Relaxed structures from a DFT study of Ta on Rh's site at the 1/2⟨110⟩ 60° dislocation in Rh (Fm-3m)

They can include metastable forms and reference structures, such as a clean host or a free molecule. Learned potentials proposed many of the starting structures, and made any amorphous part.

The defect in the dipole's cell (Rh629Ta), relaxed in PBEsol with the first 426 atoms held:
630
Lattice="40.6923 0 -0.6684 1.2043 26.2167 0.6924 0 0 8.0214" pbc="T T T"
Rh 39.639 9.877 -0.299
Rh 38.204 7.618 -0.202
Rh 35.098 9.699 -0.171
Rh 36.579 11.949 -0.233
Rh 33.527 14.043 -0.163
Rh 33.828 0.95 -0.06
Rh 35.337 3.162 -0.056
Rh 32.133 5.243 -0.098
Rh 36.815 5.379 -0.078
Rh 24.398 7.395 -0.107
Rh 29.011 7.377 -0.102
Rh 19.806 7.525 -0.113
Rh 33.62 7.463 -0.122
Rh 25.966 9.565 -0.075
Rh 30.534 9.587 -0.102
Rh 21.406 9.667 -0.066
Rh 27.502 11.751 -0.056
Rh 32.038 11.811 -0.119
Rh 38.6 1.124 0.007
Rh 40.088 3.338 0.003
Rh 22.964 11.813 -0.026
Rh 2.021 7.829 0.24
Rh 0.868 5.543 0.703
Rh 35.343 20.712 0.672
Rh 36.815 22.917 0.705
Rh 38.303 25.131 0.701
Rh 2.701 1.299 0.774
Rh 40.088 20.876 0.786
Rh 41.566 23.092 0.764
Rh 7.524 1.367 0.937
Rh 4.237 3.482 0.891
Rh 40.325 14.306 0.942
Rh 38.699 18.637 0.91
Rh 12.33 1.321 1.006
Rh 9.119 3.534 1.036
Rh 40.47 7.722 1.049
Rh 38.845 12.043 1.031
Rh 37.264 16.377 1.008
Rh 13.991 3.427 1.091
Rh 5.761 5.64 1.101
Rh 37.373 9.78 1.11
Rh 35.793 14.118 1.095
Rh 29.797 5.202 1.227
Rh 34.471 5.305 1.249
Rh 15.682 5.508 1.171
Rh 10.679 5.668 1.161
Rh 22.096 7.448 1.227
Rh 26.704 7.371 1.234
Rh 31.317 7.41 1.23
Rh 35.918 7.533 1.186
Rh 17.535 7.624 1.223
Rh 13.092 7.872 1.235
Rh 32.817 9.634 1.207
Rh 34.31 11.87 1.167
Rh 31.266 13.992 1.238
Rh 36.211 1.033 1.312
Rh 32.972 3.09 1.255
Rh 37.709 3.246 1.306
Rh 39.172 5.462 1.281
Rh 8.712 7.89 1.279
Rh 23.683 9.601 1.267
Rh 28.251 9.561 1.252
Rh 19.139 9.757 1.275
Rh 14.644 9.988 1.295
Rh 10.167 10.113 1.344
Rh 25.233 11.763 1.299
Rh 29.769 11.771 1.255
Rh 20.701 11.896 1.32
Rh 16.198 12.118 1.341
Rh 4.257 7.856 1.431
Rh 5.706 10.07 1.444
Rh 7.198 12.293 1.428
Rh 11.697 12.292 1.371
Rh 17.765 14.255 1.383
Rh 13.247 14.443 1.402
Rh 8.709 14.504 1.432
Rh 14.805 16.59 1.442
Rh 2.382 25.305 1.436
Rh 2.685 12.212 1.54
Rh 4.172 14.444 1.496
Rh 1.112 16.556 1.548
Rh 5.676 16.668 1.478
Rh 10.244 16.691 1.451
Rh 2.59 18.792 1.498
Rh 7.199 18.879 1.478
Rh 11.812 18.861 1.483
Rh 4.077 21.012 1.474
Rh 13.427 21.012 1.526
Rh 8.749 21.069 1.501
Rh 5.6 23.218 1.488
Rh 7.151 25.407 1.544
Rh 1.209 9.975 1.613
Rh 10.326 23.24 1.551
Rh 11.919 25.398 1.622
Rh 35.906 25.035 1.999
Rh 0.304 1.219 2.051
Rh 1.797 3.434 2.077
Rh 37.731 20.793 2.1
Rh 39.194 23.009 2.075
Rh 40.692 25.222 2.07
Rh 5.11 1.342 2.204
Rh 40.986 18.722 2.196
Rh 9.931 1.367 2.315
Rh 6.673 3.512 2.323
Rh 3.327 5.594 2.303
Rh 41.111 12.137 2.288
Rh 39.531 16.474 2.272
Rh 36.434 18.532 2.334
Rh 11.568 3.517 2.406
Rh 39.639 9.877 2.374
Rh 36.579 11.949 2.441
Rh 38.059 14.212 2.351
Rh 35.003 16.28 2.438
Rh 13.223 5.612 2.504
Rh 8.193 5.663 2.482
Rh 38.204 7.618 2.472
Rh 35.098 9.699 2.502
Rh 33.527 14.043 2.511
Rh 33.828 0.95 2.613
Rh 35.337 3.162 2.617
Rh 32.133 5.243 2.576
Rh 36.815 5.379 2.596
Rh 24.398 7.395 2.567
Rh 29.011 7.377 2.572
Rh 19.806 7.525 2.561
Rh 33.62 7.463 2.552
Rh 15.296 7.746 2.563
Rh 10.905 7.923 2.589
Rh 25.966 9.565 2.599
Rh 30.534 9.587 2.572
Rh 21.406 9.667 2.608
Rh 16.886 9.868 2.619
Rh 22.964 11.813 2.648
Rh 27.502 11.751 2.618
Rh 32.038 11.811 2.554
Rh 38.6 1.124 2.681
Rh 40.088 3.338 2.677
Rh 6.492 7.859 2.666
Rh 7.936 10.096 2.723
Rh 12.404 10.082 2.652
Rh 18.446 12.002 2.666
Rh 13.949 12.223 2.691
Rh 9.446 12.31 2.731
Rh 15.511 14.36 2.73
Rh 4.946 12.263 2.812
Rh 6.442 14.485 2.795
Rh 10.978 14.492 2.751
Rh 3.393 16.621 2.843
Rh 7.96 16.694 2.798
Rh 12.528 16.655 2.783
Rh 4.893 18.845 2.82
Rh 14.114 18.809 2.823
Rh 9.506 18.885 2.816
Rh 1.739 20.95 2.801
Rh 6.413 21.054 2.822
Rh 3.238 23.165 2.794
Rh 4.764 25.371 2.82
Rh 2.021 7.829 2.913
Rh 3.464 10.04 2.855
Rh 1.901 14.385 2.884
Rh 11.086 21.055 2.852
Rh 7.963 23.243 2.859
Rh 12.687 23.206 2.908
Rh 9.538 25.418 2.928
Rh 35.343 20.712 3.346
Rh 2.701 1.299 3.447
Rh 0.868 5.543 3.376
Rh 36.815 22.917 3.379
Rh 41.566 23.092 3.438
Rh 38.303 25.131 3.375
Rh 40.088 20.876 3.459
Rh 7.524 1.367 3.611
Rh 4.237 3.482 3.565
Rh 40.325 14.306 3.616
Rh 38.699 18.637 3.584
Rh 12.33 1.321 3.679
Rh 9.119 3.534 3.71
Rh 40.47 7.722 3.722
Rh 38.845 12.043 3.705
Rh 37.264 16.377 3.682
Rh 13.991 3.427 3.765
Rh 15.682 5.508 3.845
Rh 5.761 5.64 3.775
Rh 10.679 5.668 3.835
Rh 37.373 9.78 3.784
Rh 34.31 11.87 3.84
Rh 35.793 14.118 3.769
Rh 32.972 3.09 3.929
Rh 29.797 5.202 3.901
Rh 34.471 5.305 3.923
Rh 22.096 7.448 3.901
Rh 26.704 7.371 3.908
Rh 31.317 7.41 3.904
Rh 35.918 7.533 3.86
Rh 17.535 7.624 3.897
Rh 13.092 7.872 3.909
Rh 23.683 9.601 3.941
Rh 28.251 9.561 3.926
Rh 32.817 9.634 3.881
Rh 19.139 9.757 3.949
Rh 29.769 11.771 3.929
Rh 31.266 13.992 3.912
Rh 36.211 1.033 3.985
Rh 37.709 3.246 3.98
Rh 39.172 5.462 3.955
Rh 8.712 7.89 3.953
Rh 14.644 9.988 3.969
Rh 10.167 10.113 4.018
Rh 25.233 11.763 3.972
Rh 20.7 11.896 3.994
Rh 16.198 12.118 4.015
Rh 11.697 12.292 4.044
Rh 4.257 7.856 4.105
Rh 5.706 10.07 4.117
Rh 7.198 12.293 4.102
Rh 17.765 14.255 4.057
Rh 13.247 14.443 4.076
Rh 8.709 14.504 4.106
Rh 14.805 16.59 4.116
Rh 10.244 16.691 4.125
Rh 4.077 21.012 4.148
Rh 2.382 25.305 4.11
Rh 2.685 12.212 4.213
Rh 4.172 14.444 4.17
Rh 1.112 16.556 4.222
Rh 5.676 16.668 4.152
Rh 2.59 18.792 4.172
Rh 7.199 18.879 4.152
Rh 11.812 18.861 4.156
Rh 13.427 21.012 4.2
Rh 8.749 21.069 4.175
Rh 5.6 23.218 4.161
Rh 10.326 23.24 4.225
Rh 7.151 25.407 4.217
Rh 1.209 9.975 4.286
Rh 11.919 25.398 4.295
Rh 0.304 1.219 4.725
Rh 39.194 23.009 4.749
Rh 35.906 25.035 4.672
Rh 40.692 25.222 4.744
Rh 1.797 3.434 4.751
Rh 37.731 20.793 4.774
Rh 5.11 1.342 4.877
Rh 39.531 16.474 4.946
Rh 40.986 18.722 4.87
Rh 9.931 1.367 4.989
Rh 6.672 3.512 4.996
Rh 3.327 5.594 4.977
Rh 39.639 9.877 5.048
Rh 41.111 12.137 4.962
Rh 38.059 14.212 5.025
Rh 36.434 18.532 5.008
Rh 11.568 3.517 5.079
Rh 38.204 7.618 5.146
Rh 36.579 11.949 5.114
Rh 35.003 16.28 5.112
Rh 32.133 5.243 5.25
Rh 13.223 5.612 5.177
Rh 8.193 5.663 5.156
Rh 24.398 7.395 5.241
Rh 29.011 7.377 5.246
Rh 19.806 7.525 5.234
Rh 33.62 7.463 5.226
Rh 15.296 7.746 5.237
Rh 30.534 9.587 5.246
Rh 35.098 9.699 5.176
Rh 32.038 11.811 5.228
Rh 33.527 14.043 5.185
Rh 33.828 0.95 5.287
Rh 35.337 3.162 5.291
Rh 40.088 3.338 5.35
Rh 36.815 5.379 5.27
Rh 6.492 7.859 5.34
Rh 10.905 7.923 5.263
Rh 25.966 9.565 5.272
Rh 21.406 9.667 5.282
Rh 16.886 9.868 5.293
Rh 12.404 10.082 5.325
Rh 22.964 11.813 5.321
Rh 27.502 11.751 5.292
Rh 18.446 12.002 5.34
Rh 38.6 1.124 5.354
Rh 7.936 10.096 5.397
Rh 13.949 12.223 5.365
Rh 9.446 12.31 5.404
Rh 15.511 14.36 5.403
Rh 10.978 14.492 5.425
Rh 3.464 10.04 5.529
Rh 4.946 12.263 5.486
Rh 6.442 14.485 5.469
Rh 3.393 16.621 5.517
Rh 7.96 16.694 5.472
Rh 12.528 16.655 5.456
Rh 4.893 18.845 5.494
Rh 14.114 18.809 5.497
Rh 9.506 18.885 5.49
Rh 1.739 20.95 5.475
Rh 6.413 21.054 5.496
Rh 11.086 21.055 5.526
Rh 3.238 23.165 5.468
Rh 7.963 23.243 5.533
Rh 4.764 25.371 5.494
Rh 2.021 7.829 5.587
Rh 1.901 14.385 5.557
Rh 12.687 23.206 5.582
Rh 9.538 25.418 5.602
Rh 0.868 5.543 6.05
Rh 35.343 20.712 6.02
Rh 38.303 25.131 6.049
Rh 2.701 1.299 6.121
Rh 40.088 20.876 6.133
Rh 36.815 22.917 6.052
Rh 41.566 23.092 6.112
Rh 4.237 3.482 6.239
Rh 7.524 1.367 6.284
Rh 40.325 14.306 6.29
Rh 38.699 18.637 6.258
Rh 12.33 1.321 6.353
Rh 13.991 3.427 6.438
Rh 9.119 3.534 6.383
Rh 5.761 5.64 6.449
Rh 40.47 7.722 6.396
Rh 38.845 12.043 6.378
Rh 35.793 14.118 6.442
Rh 37.264 16.377 6.356
Rh 15.682 5.508 6.518
Rh 10.679 5.668 6.509
Rh 35.918 7.533 6.533
Rh 37.373 9.78 6.457
Rh 34.31 11.87 6.514
Rh 32.972 3.09 6.603
Rh 29.797 5.202 6.575
Rh 34.471 5.305 6.596
Rh 39.172 5.462 6.629
Rh 22.096 7.448 6.574
Rh 26.704 7.371 6.581
Rh 31.317 7.41 6.577
Rh 17.535 7.624 6.571
Rh 8.712 7.89 6.627
Rh 13.092 7.872 6.583
Rh 23.683 9.601 6.614
Rh 28.251 9.561 6.599
Rh 32.817 9.634 6.554
Rh 19.139 9.757 6.622
Rh 14.644 9.988 6.643
Rh 25.233 11.763 6.646
Rh 29.769 11.771 6.602
Rh 31.266 13.992 6.585
Rh 36.211 1.033 6.659
Rh 37.709 3.246 6.654
Rh 10.167 10.113 6.691
Rh 20.701 11.896 6.667
Rh 16.198 12.118 6.689
Rh 11.697 12.292 6.718
Rh 17.765 14.255 6.731
Rh 4.257 7.856 6.778
Rh 5.706 10.071 6.791
Rh 7.198 12.293 6.775
Rh 4.172 14.444 6.843
Rh 13.247 14.443 6.75
Rh 8.709 14.504 6.78
Rh 14.805 16.59 6.79
Rh 5.676 16.668 6.826
Rh 10.244 16.691 6.799
Rh 2.59 18.792 6.846
Rh 7.199 18.879 6.826
Rh 11.812 18.861 6.83
Rh 4.077 21.012 6.821
Rh 8.749 21.069 6.848
Rh 5.6 23.218 6.835
Rh 2.382 25.305 6.784
Rh 2.685 12.212 6.887
Rh 1.112 16.556 6.895
Rh 13.427 21.012 6.874
Rh 10.326 23.24 6.898
Rh 7.151 25.407 6.891
Rh 1.209 9.975 6.96
Rh 11.919 25.398 6.969
Rh 35.906 25.035 7.346
Rh 0.304 1.219 7.398
Rh 1.797 3.434 7.424
Rh 37.731 20.793 7.447
Rh 39.194 23.009 7.422
Rh 40.692 25.222 7.417
Rh 40.986 18.722 7.544
Rh 5.11 1.342 7.551
Rh 41.111 12.137 7.635
Rh 39.531 16.474 7.62
Rh 9.931 1.367 7.662
Rh 6.672 3.512 7.67
Rh 3.327 5.594 7.651
Rh 38.059 14.212 7.698
Rh 36.434 18.532 7.681
Rh 11.568 3.517 7.753
Rh 8.193 5.663 7.829
Rh 35.003 16.28 7.785
Rh 13.223 5.612 7.851
Rh 15.296 7.746 7.911
Rh 10.905 7.924 7.936
Rh 6.492 7.859 8.014
Rh 16.886 9.868 7.967
Rh 12.404 10.082 7.999
Rh 18.446 12.002 8.014
Rh 13.949 12.223 8.038
Rh 7.936 10.096 8.07
Rh 9.446 12.31 8.078
Rh 15.511 14.36 8.078
Rh 6.442 14.485 8.143
Rh 10.978 14.492 8.1
Rh 7.96 16.694 8.146
Rh 12.528 16.655 8.131
Rh 1.739 20.95 8.149
Rh 3.238 23.165 8.142
Rh 3.464 10.04 8.202
Rh 4.946 12.263 8.16
Rh 1.901 14.385 8.232
Rh 3.393 16.621 8.191
Rh 4.893 18.845 8.168
Rh 14.114 18.809 8.171
Rh 9.506 18.885 8.164
Rh 6.413 21.054 8.171
Rh 11.086 21.055 8.2
Rh 7.963 23.243 8.207
Rh 4.764 25.371 8.168
Rh 12.687 23.206 8.256
Rh 9.538 25.418 8.276
Rh 19.527 1.007 -0.281
Rh 24.292 0.86 -0.244
Rh 29.065 0.851 -0.163
Rh 25.886 3.019 -0.172
Rh 21.155 3.12 -0.211
Rh 30.612 3.039 -0.111
Rh 22.784 5.246 -0.15
Rh 27.462 5.189 -0.124
Rh 29.013 13.963 -0.051
Rh 24.513 13.962 0.005
Rh 26.042 16.141 0.031
Rh 23.115 18.377 0.14
Rh 27.496 18.367 0.1
Rh 25.587 20.569 0.216
Rh 30.46 20.617 0.282
Rh 27.106 22.725 0.341
Rh 22.232 22.824 0.282
Rh 23.88 24.942 0.373
Rh 28.692 24.889 0.444
Rh 31.987 22.774 0.49
Rh 33.514 24.958 0.603
Rh 17.13 1.117 1.04
Rh 26.673 0.836 1.123
Rh 21.9 0.936 1.085
Rh 23.525 3.053 1.142
Rh 18.778 3.207 1.115
Rh 34.19 18.425 1.136
Rh 31.449 0.887 1.23
Rh 28.247 3.013 1.193
Rh 25.124 5.203 1.198
Rh 20.436 5.312 1.181
Rh 32.746 16.214 1.194
Rh 26.765 13.945 1.319
Rh 28.273 16.161 1.326
Rh 22.261 14.031 1.359
Rh 23.803 16.163 1.399
Rh 19.323 16.387 1.43
Rh 29.718 18.396 1.384
Rh 25.296 18.314 1.468
Rh 20.912 18.51 1.485
Rh 16.403 18.731 1.489
Rh 22.994 20.639 1.548
Rh 18.135 20.851 1.538
Rh 28.037 20.6 1.575
Rh 24.649 22.73 1.615
Rh 19.791 22.944 1.619
Rh 15.054 23.141 1.587
Rh 29.578 22.745 1.743
Rh 26.279 24.883 1.737
Rh 21.481 25.024 1.691
Rh 16.685 25.249 1.658
Rh 32.896 20.66 1.757
Rh 31.11 24.918 1.851
Rh 34.416 22.823 1.973
Rh 24.286 0.855 2.43
Rh 19.517 1.01 2.393
Rh 14.731 1.227 2.363
Rh 16.391 3.313 2.442
Rh 29.062 0.85 2.509
Rh 25.885 3.016 2.5
Rh 21.156 3.116 2.465
Rh 22.784 5.247 2.524
Rh 27.462 5.187 2.549
Rh 18.072 5.403 2.511
Rh 30.611 3.039 2.562
Rh 29.014 13.962 2.622
Rh 30.504 16.184 2.606
Rh 31.954 18.394 2.616
Rh 24.513 13.962 2.679
Rh 20.012 14.137 2.709
Rh 26.043 16.138 2.707
Rh 21.564 16.265 2.755
Rh 17.07 16.498 2.775
Rh 23.111 18.38 2.816
Rh 27.494 18.372 2.772
Rh 18.672 18.63 2.826
Rh 25.555 20.582 2.892
Rh 20.531 20.751 2.879
Rh 15.772 20.941 2.871
Rh 17.424 23.051 2.936
Rh 30.468 20.61 2.957
Rh 27.11 22.72 3.014
Rh 22.215 22.825 2.96
Rh 23.878 24.927 3.044
Rh 19.076 25.144 3.009
Rh 14.299 25.339 2.98
Rh 28.69 24.886 3.117
Rh 31.99 22.775 3.165
Rh 33.516 24.96 3.277
Rh 21.899 0.936 3.739
Rh 17.129 1.117 3.716
Rh 26.673 0.837 3.8
Rh 23.524 3.053 3.817
Rh 18.778 3.206 3.79
Rh 34.19 18.426 3.81
Rh 31.451 0.888 3.904
Rh 28.248 3.014 3.865
Rh 25.125 5.203 3.872
Rh 20.435 5.313 3.851
Rh 32.746 16.214 3.869
Rh 26.765 13.945 3.993
Rh 22.26 14.031 4.033
Rh 28.272 16.161 4.001
Rh 23.803 16.164 4.071
Rh 19.323 16.388 4.104
Rh 25.298 18.315 4.126
Rh 29.718 18.393 4.056
Rh 20.91 18.51 4.162
Rh 16.403 18.731 4.163
Rh 23.005 20.644 4.217
Rh 28.038 20.598 4.244
Rh 18.134 20.85 4.213
Rh 19.792 22.942 4.275
Rh 15.055 23.14 4.259
Rh 16.685 25.249 4.334
Rh 32.895 20.66 4.433
Rh 24.655 22.736 4.351
Rh 29.583 22.744 4.399
Rh 26.282 24.887 4.41
Rh 21.48 25.024 4.357
Rh 31.112 24.919 4.525
Rh 34.417 22.823 4.646
Rh 14.731 1.227 5.037
Rh 24.293 0.862 5.104
Rh 19.526 1.007 5.067
Rh 21.155 3.119 5.141
Rh 16.391 3.314 5.116
Rh 29.067 0.852 5.181
Rh 25.885 3.019 5.173
Rh 30.612 3.04 5.236
Rh 22.784 5.245 5.198
Rh 27.462 5.188 5.223
Rh 18.073 5.403 5.185
Rh 29.013 13.963 5.296
Rh 30.504 16.184 5.28
Rh 31.953 18.397 5.291
Rh 24.513 13.961 5.353
Rh 20.012 14.136 5.382
Rh 26.042 16.14 5.381
Rh 21.565 16.265 5.428
Rh 17.07 16.498 5.449
Rh 27.497 18.368 5.444
Rh 23.114 18.38 5.488
Rh 18.671 18.63 5.5
Rh 15.774 20.942 5.545
Rh 25.59 20.568 5.555
Rh 30.462 20.614 5.632
Rh 20.53 20.748 5.553
Rh 22.22 22.826 5.631
Rh 17.426 23.05 5.611
Rh 27.103 22.726 5.694
Rh 23.882 24.937 5.727
Rh 19.083 25.137 5.683
Rh 14.3 25.338 5.653
Rh 31.983 22.774 5.841
Rh 28.697 24.892 5.79
Rh 33.512 24.958 5.952
Rh 21.913 0.918 6.421
Rh 17.131 1.116 6.389
Rh 26.695 0.858 6.475
Rh 23.523 3.049 6.49
Rh 28.249 3.015 6.539
Rh 18.78 3.206 6.463
Rh 25.124 5.202 6.546
Rh 20.435 5.314 6.527
Rh 32.746 16.214 6.542
Rh 34.19 18.426 6.483
Rh 31.448 0.886 6.578
Rh 26.764 13.944 6.667
Rh 22.261 14.032 6.706
Rh 23.805 16.171 6.745
Rh 28.273 16.157 6.674
Rh 29.717 18.395 6.731
Rh 19.321 16.384 6.778
Rh 25.299 18.331 6.808
Rh 20.905 18.497 6.833
Rh 16.404 18.731 6.837
Rh 22.988 20.635 6.892
Rh 28.03 20.593 6.918
Rh 18.142 20.854 6.886
Rh 15.052 23.14 6.934
Ta 24.655 22.695 6.99
Rh 19.823 22.941 6.957
Rh 21.485 25.025 7.035
Rh 16.686 25.248 7.006
Rh 32.892 20.661 7.105
Rh 29.542 22.745 7.081
Rh 26.283 24.891 7.085
Rh 31.099 24.913 7.198
Rh 34.418 22.823 7.32
Rh 14.731 1.227 7.711
Rh 16.391 3.314 7.789
Rh 18.073 5.403 7.858
Rh 30.504 16.184 7.954
Rh 31.953 18.397 7.965
Rh 20.013 14.136 8.057
Rh 21.564 16.264 8.102
Rh 17.07 16.498 8.123
Rh 18.672 18.631 8.174
Rh 20.528 20.747 8.226
Rh 15.775 20.943 8.218
Rh 17.427 23.05 8.281
Rh 14.3 25.339 8.327
Rh 19.084 25.138 8.356
